Relaxed point defects in InAl6Cu7O14 (P63/m)

Each is one defect in a periodic cell, named by the atoms that it adds and removes. Nearby atoms may have rearranged, and its site needn't be the most stable one. Unless it was free, the lattice is the bulk crystal's, which may come from another functional.

Al in place of one O atom (Al37Cu42In6O83, charge +2, atomic moments summing to 0.8 μB), loosely relaxed in r2SCAN:
168
Lattice="0 0 11.3358 11.5668 6.6781 0 0 13.3562 0" pbc="T T T"
In 3.845 6.665 0.003
Al 1.048 7.649 0.005
Al 0.569 10.484 0.008
Al 9.949 15.332 0
In 0.053 0.15 0.442
O 0.013 4.304 0.895
O 7.707 4.45 0.942
O 9.364 9.219 0.918
O 3.871 11.116 0.937
O 3.295 14.019 0.931
O 5.499 15.88 0.948
O 2.553 3.383 0.988
O 5.065 5.227 0.973
O 1.989 6.243 0.961
O 9.642 6.319 1.039
O 7.115 7.325 0.955
O 4.454 8.434 0.98
O 1.655 9.176 0.973
O 6.615 10.175 0.951
O 1.298 11.885 1.042
O 8.947 11.94 0.973
O 5.881 12.988 0.973
O 11.001 13.977 0.96
O 8.324 15.124 0.979
O 10.488 16.864 0.991
Al 1.018 3.213 2.063
Cu 0.392 1.143 2.848
Cu 5.109 5.27 2.818
Cu 1.993 6.241 2.812
Cu 7.135 7.323 2.817
Cu 4.46 8.434 2.82
Cu 1.653 9.206 2.835
Cu 9.408 9.213 2.801
Cu 6.601 10.167 2.812
Cu 3.865 11.111 2.822
Cu 8.826 11.979 2.814
Cu 5.897 12.98 2.813
Cu 3.276 14.008 2.808
Cu 11.001 14.064 2.828
Cu 8.322 15.119 2.821
Cu 5.546 15.882 2.813
Cu 7.729 17.802 2.824
Cu 3.196 3.55 2.898
Cu 9.733 6.328 2.878
Cu 11.262 11.572 2.948
Cu 1.235 11.953 2.88
Cu 10.481 16.86 2.857
O 8.932 11.946 4.648
O 5.871 12.99 4.649
O 0.588 1.706 4.696
O 2.796 3.499 4.729
O 5.088 5.256 4.658
O 2.012 6.297 4.656
O 9.755 6.312 4.713
O 7.148 7.314 4.678
O 4.461 8.441 4.657
O 1.647 9.198 4.694
O 9.37 9.191 4.671
O 6.624 10.178 4.671
O 3.846 11.122 4.705
O 1.213 11.95 4.716
O 3.278 13.993 4.675
O 10.997 14.004 4.689
O 8.326 15.125 4.66
O 5.516 15.873 4.673
O 10.491 16.874 4.72
O 7.723 17.806 4.706
O 11.553 11.135 4.777
Al 2.231 1.926 5.647
Al 6.086 8.621 5.646
Al 8.272 10.438 5.637
Al 4.908 14.303 5.64
Al 4.438 3.758 5.681
Al 1.623 4.721 5.681
Al 6.668 5.715 5.656
In 3.848 6.672 5.656
Al 1.054 7.634 5.658
Al 8.758 7.633 5.658
Al 3.283 9.576 5.663
Al 10.987 9.568 5.656
Al 0.573 10.438 5.692
Al 5.475 11.398 5.651
Al 2.807 12.386 5.674
Al 10.507 12.394 5.701
In 7.702 13.352 5.663
Al 9.944 15.307 5.665
Al 7.148 16.261 5.655
Al 9.336 18.078 5.694
In 0.002 13.34 5.804
O 1.083 3.146 6.62
O 6.066 4.15 6.613
O 0.572 6.038 6.633
O 8.276 6.026 6.632
O 5.696 7.03 6.637
O 2.623 8.079 6.648
O -0.001 8.889 6.618
O 7.705 8.899 6.589
O 4.938 9.84 6.614
O 2.211 10.82 6.64
O 9.884 10.827 6.613
O 7.098 11.575 6.634
O 4.432 12.701 6.614
O 9.545 13.714 6.647
O 6.478 14.768 6.637
O 3.868 15.562 6.594
O 8.789 16.515 6.632
O 3.252 4.901 6.668
O 10.307 8.105 6.685
O 1.875 13.707 6.693
O 10.952 18.232 6.73
Cu 1.06 3.068 8.477
Cu 6.109 4.151 8.469
Cu 3.26 4.881 8.502
Cu 0.538 6.044 8.481
Cu 8.273 6.034 8.495
Cu 5.683 7.021 8.481
Cu 10.352 8 8.528
Cu 2.622 8.067 8.49
Cu 7.702 8.89 8.476
Cu 4.938 9.842 8.478
Cu 2.21 10.808 8.503
Cu 9.846 10.847 8.451
Cu 7.084 11.581 8.474
Cu 4.415 12.706 8.479
Cu 1.776 13.665 8.537
Cu 9.534 13.745 8.484
Cu 6.502 14.769 8.477
Cu 3.894 15.562 8.458
Cu 11.565 15.599 8.506
Cu 8.825 16.547 8.497
Cu 10.998 18.354 8.596
O 6.103 4.158 10.337
O 0.531 5.991 10.35
O 5.678 7.013 10.33
O 2.608 8.055 10.34
O 4.93 9.831 10.349
O 9.85 10.894 10.307
O 7.083 11.583 10.325
O 9.548 13.745 10.328
O 6.495 14.783 10.327
O 3.917 15.596 10.347
O 1.032 3.038 10.386
O 3.245 4.826 10.36
O 8.28 6.033 10.362
O 10.361 8.025 10.377
O 7.709 8.896 10.37
O 2.209 10.816 10.37
O 4.415 12.714 10.352
O 1.779 13.688 10.389
O 11.566 15.598 10.397
O 8.829 16.552 10.365
O 11.01 18.386 10.452
Al 2.352 1.874 11.142
Al 10.827 9.613 11.091
Al 1.605 4.733 11.2
Al 4.533 3.766 11.251
Al 6.676 5.72 11.318
Al 8.742 7.615 11.327
Al 6.072 8.613 11.314
Al 3.277 9.571 11.326
Al 8.221 10.45 11.328
Al 5.464 11.394 11.309
Al 2.801 12.363 11.324
Al 10.473 12.433 11.287
In 7.709 13.358 11.297
Al 4.945 14.292 11.33
Al 7.185 16.273 11.314
Al 9.372 18.12 11.331

Al in place of one O atom (Al37Cu42In6O83, charge -2, atomic moments summing to 0.7 μB), loosely relaxed in r2SCAN:
168
Lattice="0 0 11.3358 11.5668 6.6781 0 0 13.3562 0" pbc="T T T"
Al 0.568 10.529 0.017
Al 2.797 12.406 0.001
Al 9.953 15.354 0
Al 9.364 18.159 0.008
In 0.054 0.245 0.517
O 11.548 11.161 0.838
O 2.807 3.536 0.874
O 7.698 4.457 0.932
O 7.094 7.343 0.941
O 9.292 9.238 0.885
O 6.602 10.199 0.939
O 3.875 11.133 0.935
O 3.361 13.999 0.93
O 10.993 14.024 0.942
O 5.525 15.884 0.939
O 5.087 5.271 0.961
O 2 6.319 0.96
O 9.597 6.327 1.008
O 4.448 8.461 0.964
O 1.652 9.204 0.961
O 1.305 11.898 1.013
O 8.944 11.957 0.954
O 5.896 12.998 0.965
O 8.327 15.144 0.967
O 10.483 16.882 0.993
Cu 0.612 2.456 1.636
Cu 2.518 3.243 2.833
Cu 0.007 4.405 2.838
Cu 5.099 5.251 2.801
Cu 1.992 6.272 2.802
Cu 7.145 7.3 2.803
Cu 4.468 8.45 2.803
Cu 9.812 9.087 2.777
Cu 1.642 9.251 2.827
Cu 6.598 10.179 2.8
Cu 3.819 11.139 2.821
Cu 8.992 11.917 2.797
Cu 5.861 12.998 2.805
Cu 3.125 14.039 2.835
Cu 11.013 13.976 2.81
Cu 8.334 15.132 2.807
Cu 5.501 15.869 2.805
Cu 7.735 17.816 2.813
Cu 10.209 6.416 2.9
Cu 1.12 12.067 2.92
Cu 10.509 16.898 2.861
Al 0.597 1.11 3.278
O 5.104 5.231 4.642
O 2.015 6.286 4.646
O 4.473 8.437 4.645
O 8.965 11.912 4.639
O 5.873 12.967 4.647
O 8.337 15.111 4.649
O 2.78 3.461 4.748
O 7.162 7.29 4.669
O 1.657 9.185 4.7
O 9.396 9.165 4.712
O 6.636 10.161 4.661
O 3.85 11.107 4.714
O 11.008 13.985 4.681
O 5.516 15.846 4.675
O 10.502 16.848 4.733
O 7.73 17.783 4.704
O 0.012 4.423 4.767
O 9.78 6.268 4.816
O 1.214 11.922 4.84
O 3.293 13.969 4.76
O 0.615 1.646 4.951
Al 4.432 3.742 5.633
Al 6.67 5.69 5.648
In 3.865 6.653 5.602
Al 1.063 7.609 5.645
Al 8.778 7.605 5.64
Al 6.103 8.598 5.63
Al 8.299 10.405 5.614
Al 5.489 11.374 5.645
In 7.725 13.325 5.61
Al 4.92 14.281 5.648
Al 7.146 16.238 5.644
Al 1.639 4.697 5.665
Al 3.297 9.559 5.663
Al 10.991 9.567 5.721
Al 0.587 10.408 5.708
Al 2.818 12.361 5.703
Al 10.534 12.373 5.654
Al 9.956 15.282 5.654
Al 9.334 18.057 5.694
Al 2.273 1.925 5.761
In 11.553 19.942 6.024
O 6.064 4.124 6.604
O 3.276 4.907 6.635
O 0.586 6.029 6.62
O 5.69 7.013 6.617
O 2.646 8.05 6.631
O 0.014 8.852 6.618
O 7.699 8.877 6.58
O 4.959 9.815 6.606
O 9.899 10.834 6.618
O 7.12 11.555 6.615
O 4.469 12.663 6.628
O 9.552 13.692 6.628
O 6.503 14.732 6.626
O 3.911 15.564 6.627
O 8.782 16.484 6.628
O 1.104 3.188 6.679
O 8.241 5.992 6.651
O 10.28 8.103 6.722
O 2.249 10.765 6.677
O 1.923 13.674 6.765
O 10.932 18.125 6.796
Cu 1.112 3.213 8.503
Cu 6.069 4.137 8.473
Cu 3.279 4.958 8.467
Cu 8.219 6.018 8.5
Cu 0.571 6.06 8.474
Cu 5.66 7.018 8.466
Cu 10.265 8.023 8.53
Cu 2.639 8.054 8.479
Cu 0.011 8.907 8.508
Cu 7.675 8.89 8.468
Cu 4.951 9.841 8.474
Cu 2.248 10.783 8.526
Cu 9.852 10.867 8.453
Cu 7.103 11.585 8.465
Cu 4.449 12.678 8.487
Cu 9.538 13.731 8.472
Cu 6.526 14.749 8.472
Cu 3.917 15.578 8.484
Cu 8.806 16.536 8.497
Cu 1.863 13.647 8.581
Cu 10.973 18.295 8.635
O 1.063 3.159 10.333
O 6.062 4.16 10.34
O 3.253 4.929 10.297
O 8.238 6.038 10.347
O 0.567 6.069 10.329
O 5.667 7.039 10.311
O 10.29 8.046 10.323
O 2.615 8.101 10.327
O 7.665 8.911 10.347
O 4.927 9.85 10.341
O 9.851 10.895 10.291
O 7.091 11.597 10.314
O 4.444 12.704 10.344
O 9.555 13.759 10.316
O 6.505 14.783 10.317
O 3.901 15.583 10.345
O 0 8.958 10.39
O 2.22 10.833 10.367
O 1.829 13.698 10.383
O 8.818 16.569 10.362
O 11 18.403 10.459
Al 10.866 9.602 11.103
Al 2.296 1.921 11.254
Al 4.439 3.777 11.311
Al 1.624 4.733 11.284
Al 6.655 5.728 11.313
In 3.845 6.683 11.325
Al 8.744 7.636 11.331
Al 1.045 7.671 11.326
Al 6.069 8.629 11.305
Al 3.272 9.601 11.323
Al 8.237 10.454 11.32
Al 5.469 11.413 11.307
Al 10.511 12.433 11.291
In 7.724 13.37 11.307
Al 4.932 14.313 11.321
Al 7.156 16.289 11.315

Al in place of one Cu atom (Al37Cu41In6O84, charge +2), loosely relaxed in r2SCAN:
168
Lattice="0 0 11.3358 11.5668 6.6781 0 0 13.3562 0" pbc="T T T"
Al 1.048 7.635 0.004
Al 8.757 7.63 0.005
Al 6.087 8.627 0.002
Al 0.569 10.434 0.001
Al 8.27 10.45 0.004
Al 4.911 14.312 0.002
Al 9.94 15.306 0.002
In 11.563 20.02 0.009
O 7.707 4.451 0.95
O 3.851 11.129 0.949
O 2.763 3.496 0.989
O 5.078 5.258 0.995
O 2.014 6.304 0.998
O 9.728 6.318 0.997
O 7.142 7.324 0.972
O 4.46 8.446 0.992
O 1.649 9.194 0.971
O 9.372 9.203 0.98
O 6.627 10.184 0.972
O 11.565 11.116 0.967
O 1.231 11.943 0.996
O 8.942 11.941 0.997
O 5.863 12.994 0.995
O 3.274 14.013 0.981
O 10.997 13.991 0.973
O 8.315 15.124 0.994
O 5.501 15.878 0.974
O 10.482 16.86 0.97
O 0.609 1.769 1.151
Al 0.823 2.186 2.834
Cu 2.861 3.54 2.833
Cu 5.086 5.275 2.832
Cu 9.709 6.289 2.833
Cu 2.039 6.354 2.834
Cu 7.144 7.32 2.833
Cu 4.455 8.433 2.833
Cu 1.649 9.205 2.833
Cu 9.349 9.224 2.833
Cu 6.606 10.174 2.833
Cu 3.857 11.111 2.832
Cu 11.528 11.211 2.833
Cu 1.23 11.908 2.832
Cu 8.907 11.973 2.834
Cu 5.887 12.986 2.833
Cu 3.293 14.01 2.833
Cu 11.001 14.004 2.833
Cu 8.315 15.116 2.833
Cu 5.528 15.895 2.832
Cu 10.474 16.854 2.833
Cu 7.714 17.8 2.833
O 0.61 1.768 4.517
O 2.765 3.497 4.678
O 7.709 4.451 4.717
O 5.079 5.259 4.67
O 2.015 6.304 4.669
O 9.728 6.319 4.669
O 7.143 7.324 4.693
O 4.461 8.446 4.674
O 1.649 9.194 4.695
O 9.373 9.203 4.687
O 6.628 10.184 4.695
O 3.852 11.129 4.716
O 11.565 11.117 4.699
O 1.232 11.943 4.669
O 8.943 11.942 4.67
O 5.864 12.994 4.67
O 3.275 14.013 4.685
O 10.997 13.991 4.694
O 8.316 15.125 4.673
O 5.501 15.878 4.692
O 10.483 16.86 4.696
Al 2.253 1.94 5.686
Al 4.448 3.77 5.676
Al 1.619 4.733 5.678
Al 6.664 5.719 5.673
In 3.857 6.674 5.682
Al 1.048 7.635 5.663
Al 8.757 7.63 5.662
Al 6.088 8.626 5.664
Al 3.281 9.582 5.672
Al 10.967 9.597 5.687
Al 0.568 10.436 5.666
Al 8.27 10.451 5.663
Al 5.472 11.403 5.673
Al 2.8 12.385 5.672
Al 10.503 12.407 5.68
In 7.703 13.355 5.678
Al 4.913 14.311 5.663
Al 9.941 15.307 5.665
Al 7.143 16.264 5.673
Al 9.332 18.077 5.674
In 11.562 20.018 5.657
O 3.855 2.227 6.607
O 1.069 3.134 6.596
O 6.061 4.156 6.634
O 0.562 6.009 6.628
O 8.287 6.032 6.632
O 10.361 8.092 6.639
O 7.724 8.902 6.608
O 4.936 9.845 6.632
O 2.199 10.832 6.632
O 9.915 10.837 6.631
O 4.409 12.716 6.629
O 1.819 13.732 6.64
O 11.563 15.572 6.612
O 8.791 16.523 6.634
O 3.237 4.88 6.652
O 5.7 7.036 6.658
O 2.616 8.082 6.657
O 7.098 11.581 6.657
O 9.547 13.716 6.658
O 6.472 14.772 6.657
O 10.958 18.254 6.657
Cu 1.072 3.141 8.501
Cu 6.07 4.147 8.501
Cu 3.234 4.888 8.501
Cu 0.55 6.013 8.501
Cu 8.276 6.032 8.501
Cu 5.696 7.035 8.501
Cu 2.62 8.079 8.501
Cu 10.368 8.085 8.501
Cu 7.722 8.9 8.501
Cu 4.942 9.852 8.5
Cu 2.202 10.819 8.5
Cu 9.915 10.827 8.502
Cu 7.098 11.587 8.501
Cu 4.398 12.717 8.5
Cu 1.806 13.73 8.5
Cu 9.54 13.719 8.501
Cu 6.482 14.767 8.501
Cu 3.862 15.578 8.5
Cu 11.562 15.575 8.501
Cu 8.799 16.531 8.501
Cu 10.959 18.264 8.502
O 3.237 4.88 10.35
O 5.7 7.035 10.345
O 2.616 8.082 10.344
O 7.098 11.581 10.345
O 9.548 13.716 10.344
O 6.472 14.771 10.345
O 10.958 18.253 10.347
O 3.855 2.227 10.392
O 1.07 3.134 10.407
O 6.061 4.155 10.368
O 0.562 6.008 10.374
O 8.287 6.031 10.37
O 10.361 8.091 10.363
O 7.723 8.902 10.394
O 4.936 9.845 10.369
O 2.199 10.832 10.369
O 9.915 10.836 10.373
O 4.41 12.716 10.372
O 1.818 13.732 10.36
O 11.563 15.571 10.391
O 8.791 16.522 10.368
Al 2.253 1.939 11.315
Al 4.447 3.768 11.326
Al 1.62 4.733 11.324
Al 6.664 5.718 11.329
In 3.855 6.674 11.321
Al 3.281 9.581 11.33
Al 10.967 9.594 11.316
Al 5.471 11.403 11.329
Al 2.801 12.385 11.33
Al 10.503 12.407 11.324
In 7.703 13.354 11.325
Al 7.143 16.263 11.329
Al 9.33 18.076 11.329

Al in place of one Cu atom (Al37Cu41In6O84, charge +1, atomic moments summing to 0.7 μB), loosely relaxed in r2SCAN:
168
Lattice="0 0 11.3358 11.5668 6.6781 0 0 13.3562 0" pbc="T T T"
Al 1.05 7.635 0.004
Al 8.757 7.633 0.005
Al 6.087 8.627 0.003
Al 0.571 10.438 0.004
Al 8.274 10.449 0.004
Al 4.911 14.312 0.002
Al 9.942 15.304 0.004
O 7.708 4.45 0.948
O 3.852 11.129 0.948
O 11.562 11.127 0.937
O 2.777 3.505 0.956
O 5.083 5.262 0.992
O 2.013 6.308 0.996
O 9.73 6.317 0.993
O 7.142 7.325 0.97
O 4.462 8.45 0.992
O 1.65 9.197 0.97
O 9.368 9.202 0.971
O 6.627 10.185 0.97
O 1.229 11.945 0.992
O 8.943 11.941 0.994
O 5.866 12.994 0.995
O 3.28 14.009 0.968
O 10.998 13.997 0.969
O 8.316 15.126 0.993
O 5.504 15.877 0.97
O 10.483 16.862 0.969
O 0.597 1.752 1.081
Al 0.767 2.089 2.834
Cu 2.802 3.51 2.833
Cu 5.08 5.269 2.833
Cu 2.028 6.332 2.834
Cu 9.718 6.3 2.833
Cu 7.147 7.321 2.833
Cu 4.458 8.438 2.833
Cu 1.648 9.206 2.833
Cu 9.377 9.224 2.833
Cu 6.612 10.175 2.833
Cu 3.856 11.118 2.832
Cu 11.553 11.156 2.833
Cu 1.227 11.927 2.832
Cu 8.928 11.964 2.833
Cu 5.88 12.992 2.833
Cu 3.273 14.032 2.832
Cu 11.004 13.999 2.833
Cu 8.316 15.117 2.833
Cu 5.513 15.894 2.833
Cu 10.474 16.853 2.833
Cu 7.71 17.802 2.833
O 0.597 1.751 4.587
O 2.777 3.505 4.71
O 7.708 4.451 4.718
O 5.083 5.262 4.674
O 2.013 6.308 4.672
O 9.729 6.317 4.674
O 7.142 7.325 4.696
O 4.462 8.45 4.674
O 1.65 9.197 4.696
O 9.367 9.202 4.696
O 6.628 10.184 4.696
O 3.852 11.129 4.718
O 11.562 11.128 4.73
O 1.229 11.944 4.673
O 8.944 11.942 4.672
O 5.867 12.994 4.672
O 3.28 14.009 4.696
O 10.998 13.997 4.697
O 8.316 15.126 4.675
O 5.504 15.877 4.696
O 10.482 16.862 4.697
Al 2.247 1.944 5.683
Al 4.436 3.768 5.672
Al 1.62 4.729 5.679
Al 6.662 5.718 5.671
In 3.853 6.68 5.671
Al 1.049 7.635 5.663
Al 8.757 7.633 5.662
Al 6.087 8.627 5.663
Al 3.282 9.583 5.671
Al 10.978 9.593 5.687
Al 0.57 10.439 5.662
Al 8.274 10.45 5.663
Al 5.474 11.404 5.671
Al 2.803 12.39 5.67
Al 10.511 12.401 5.679
In 7.708 13.351 5.67
Al 4.91 14.312 5.663
Al 9.942 15.305 5.662
Al 7.14 16.264 5.671
Al 9.329 18.078 5.671
In 11.564 20.022 5.678
O 1.074 3.142 6.616
O 6.06 4.155 6.634
O 0.568 6.025 6.635
O 8.283 6.03 6.633
O 10.343 8.092 6.649
O 7.715 8.903 6.61
O 4.936 9.847 6.633
O 2.2 10.833 6.633
O 9.908 10.833 6.637
O 4.417 12.71 6.631
O 1.831 13.723 6.65
O 3.859 15.578 6.616
O 11.564 15.576 6.611
O 8.791 16.523 6.633
O 3.243 4.897 6.66
O 5.698 7.037 6.657
O 2.619 8.089 6.658
O 7.098 11.58 6.658
O 9.55 13.716 6.658
O 6.477 14.769 6.656
O 10.955 18.25 6.658
Cu 1.08 3.152 8.501
Cu 6.068 4.146 8.501
Cu 3.244 4.911 8.501
Cu 0.56 6.033 8.501
Cu 8.271 6.031 8.501
Cu 5.692 7.035 8.501
Cu 2.624 8.082 8.501
Cu 10.345 8.086 8.501
Cu 7.712 8.901 8.501
Cu 4.943 9.854 8.501
Cu 2.204 10.82 8.5
Cu 9.907 10.824 8.501
Cu 7.099 11.588 8.502
Cu 4.409 12.71 8.5
Cu 1.825 13.72 8.5
Cu 9.541 13.718 8.502
Cu 6.486 14.764 8.5
Cu 3.866 15.577 8.501
Cu 11.564 15.576 8.501
Cu 8.797 16.53 8.501
Cu 10.956 18.259 8.501
O 3.243 4.897 10.342
O 5.698 7.036 10.346
O 2.619 8.088 10.344
O 7.099 11.58 10.346
O 9.55 13.715 10.345
O 6.477 14.769 10.344
O 10.955 18.25 10.345
O 1.074 3.143 10.385
O 6.06 4.155 10.368
O 0.568 6.024 10.367
O 8.284 6.03 10.37
O 10.343 8.092 10.352
O 7.715 8.902 10.392
O 4.937 9.847 10.369
O 2.2 10.832 10.369
O 9.909 10.833 10.366
O 4.417 12.71 10.37
O 1.831 13.723 10.35
O 3.859 15.578 10.386
O 11.564 15.576 10.391
O 8.792 16.522 10.369
Al 2.247 1.944 11.318
Al 4.436 3.767 11.33
Al 1.621 4.729 11.324
Al 6.662 5.717 11.331
In 3.852 6.68 11.331
Al 3.282 9.583 11.331
Al 10.978 9.592 11.315
Al 5.474 11.404 11.331
Al 2.803 12.39 11.331
Al 10.512 12.4 11.324
In 7.706 13.353 11.333
Al 7.14 16.263 11.331
Al 9.328 18.077 11.332
In 11.564 20.024 11.324

In in place of one O atom (Al36Cu42In7O83, charge +1), loosely relaxed in r2SCAN:
168
Lattice="0 0 11.3358 11.5668 6.6781 0 0 13.3562 0" pbc="T T T"
In 0.061 0.175 0.564
O 11.512 11.153 0.846
O 2.83 3.481 0.889
O 7.703 4.464 0.926
O 7.116 7.357 0.946
O 1.667 9.189 0.95
O 9.356 9.258 0.943
O 6.619 10.204 0.944
O 3.89 11.138 0.928
O 3.326 14.041 0.947
O 11.007 14.031 0.941
O 5.536 15.894 0.936
O 5.091 5.284 0.958
O 2.015 6.305 0.967
O 9.587 6.319 1.032
O 4.459 8.455 0.961
O 1.34 11.852 1.036
O 8.932 11.975 0.96
O 5.897 13.01 0.965
O 8.336 15.152 0.965
O 10.495 16.889 0.982
In 0.905 2.655 2.625
Cu 3.193 3.641 2.825
Cu 5.115 5.304 2.803
Cu 2.029 6.312 2.808
Cu 7.123 7.346 2.808
Cu 4.463 8.439 2.801
Cu 1.659 9.179 2.811
Cu 9.37 9.235 2.817
Cu 6.611 10.188 2.806
Cu 3.894 11.124 2.81
Cu 11.348 11.546 2.83
Cu 8.87 11.995 2.804
Cu 5.901 12.998 2.805
Cu 3.306 14.022 2.82
Cu 11.003 14.061 2.808
Cu 8.327 15.127 2.806
Cu 5.547 15.893 2.803
Cu 10.487 16.873 2.846
Cu 7.695 17.782 2.808
Cu 9.537 6.249 2.882
Cu 1.334 11.771 2.886
Cu 0.143 0.436 3.128
O 5.094 5.265 4.646
O 2.013 6.309 4.65
O 4.464 8.45 4.642
O 8.937 11.944 4.645
O 5.869 12.994 4.644
O 8.327 15.132 4.648
O 2.795 3.501 4.718
O 9.77 6.319 4.73
O 7.152 7.322 4.672
O 1.648 9.204 4.678
O 9.377 9.189 4.691
O 6.627 10.183 4.667
O 3.849 11.131 4.696
O 1.203 11.966 4.734
O 3.269 14 4.692
O 10.998 14.012 4.676
O 5.515 15.876 4.669
O 10.491 16.881 4.713
O 7.721 17.809 4.697
O 0.577 1.679 4.76
O 11.553 11.138 4.755
Al 6.663 5.718 5.649
In 3.857 6.677 5.639
Al 1.052 7.636 5.645
Al 6.086 8.626 5.638
Al 3.286 9.583 5.648
Al 8.274 10.445 5.635
Al 5.477 11.403 5.647
In 7.709 13.357 5.642
Al 4.911 14.309 5.636
Al 7.144 16.263 5.647
Al 2.24 1.935 5.691
Al 4.435 3.766 5.659
Al 1.622 4.727 5.671
Al 8.757 7.638 5.664
Al 10.983 9.582 5.699
Al 0.572 10.438 5.68
Al 2.812 12.39 5.675
Al 10.514 12.4 5.672
Al 9.946 15.309 5.65
Al 9.333 18.077 5.685
In 11.561 20.012 5.949
O 6.062 4.155 6.606
O 3.254 4.913 6.644
O 0.575 6.044 6.622
O 8.27 6.026 6.626
O 5.696 7.037 6.627
O 2.627 8.089 6.629
O 0.003 8.893 6.603
O 7.699 8.906 6.589
O 4.939 9.844 6.604
O 2.214 10.821 6.629
O 9.887 10.84 6.614
O 7.098 11.582 6.627
O 4.437 12.703 6.612
O 9.549 13.719 6.631
O 6.483 14.769 6.627
O 3.877 15.572 6.595
O 8.785 16.518 6.62
O 1.085 3.163 6.654
O 10.287 8.119 6.727
O 1.897 13.707 6.731
O 10.941 18.205 6.749
Cu 1.074 3.1 8.538
Cu 6.086 4.168 8.47
Cu 3.237 4.924 8.474
Cu 8.261 6.047 8.486
Cu 0.571 6.058 8.476
Cu 5.686 7.045 8.469
Cu 2.632 8.09 8.471
Cu 0.006 8.933 8.489
Cu 7.705 8.915 8.478
Cu 4.944 9.851 8.471
Cu 2.228 10.822 8.491
Cu 9.845 10.858 8.454
Cu 7.084 11.599 8.469
Cu 4.423 12.715 8.479
Cu 9.543 13.754 8.471
Cu 6.52 14.775 8.469
Cu 3.918 15.574 8.454
Cu 8.82 16.558 8.485
Cu 10.359 8.042 8.578
Cu 1.788 13.691 8.583
Cu 10.996 18.353 8.614
O 6.079 4.179 10.335
O 3.234 4.897 10.308
O 0.577 6.043 10.333
O 8.277 6.062 10.344
O 5.695 7.051 10.312
O 2.623 8.1 10.315
O 4.942 9.856 10.339
O 2.227 10.846 10.348
O 9.836 10.905 10.297
O 7.085 11.609 10.315
O 4.425 12.734 10.349
O 9.566 13.769 10.312
O 6.514 14.798 10.312
O 3.948 15.586 10.317
O 10.388 8.076 10.425
O 7.718 8.923 10.368
O 0.009 8.955 10.375
O 1.787 13.732 10.43
O 8.83 16.578 10.351
O 1.052 3.061 10.466
O 11.018 18.422 10.462
Al 2.395 1.933 11.182
Al 10.852 9.685 11.165
Al 4.476 3.792 11.287
Al 1.621 4.736 11.316
Al 6.674 5.742 11.306
In 3.852 6.686 11.29
Al 8.759 7.647 11.328
Al 1.058 7.666 11.313
Al 6.082 8.64 11.308
Al 3.287 9.599 11.312
Al 0.581 10.506 11.329
Al 8.232 10.48 11.322
Al 5.475 11.421 11.3
Al 2.808 12.395 11.325
Al 10.505 12.459 11.279
In 7.727 13.385 11.287
Al 4.962 14.319 11.32
Al 9.961 15.359 11.325
Al 7.174 16.296 11.302
Al 9.369 18.143 11.32
